Relaxed structures from a DFT study of gaseous Se(NMe2); name: (dimethylamido)selenium

They can include metastable forms and fragments. An ion may have rearranged or come apart. Learned potentials proposed many of the starting structures.

The neutral form of Se(NMe2) (2 C, 6 H, 1 N and 1 Se atoms, doublet), relaxed in ωB97X-D3(BJ):
10
pbc="F F F"
Se -1.064 1.857 -0.946
C -0.676 -0.124 1.036
N -0.262 0.441 -0.233
C 0.866 -0.21 -0.867
H -1.53 0.429 1.42
H -0.954 -1.177 0.91
H 0.144 -0.071 1.762
H 1.749 -0.161 -0.217
H 1.089 0.282 -1.81
H 0.639 -1.266 -1.055

The cation of Se(NMe2) (2 C, 6 H, 1 N and 1 Se atoms, charge +1, singlet), relaxed in ωB97X-D3(BJ):
10
pbc="F F F"
Se -1.083 1.784 -0.922
C -0.659 -0.114 1.063
N -0.277 0.457 -0.236
C 0.855 -0.208 -0.897
H -1.501 0.435 1.475
H -0.917 -1.165 0.91
H 0.207 -0.056 1.727
H 1.719 -0.15 -0.23
H 1.065 0.276 -1.846
H 0.592 -1.259 -1.044

The anion of Se(NMe2) (2 C, 6 H, 1 N and 1 Se atoms, charge -1, singlet), relaxed in ωB97X-D3(BJ):
10
pbc="F F F"
Se -0.569 2.167 -0.546
C -0.712 -0.17 0.954
N -0.496 0.258 -0.409
C 0.771 -0.245 -0.889
H -1.677 0.201 1.305
H -0.714 -1.271 1.006
H 0.065 0.208 1.648
H 1.631 0.131 -0.299
H 0.92 0.067 -1.924
H 0.779 -1.346 -0.846
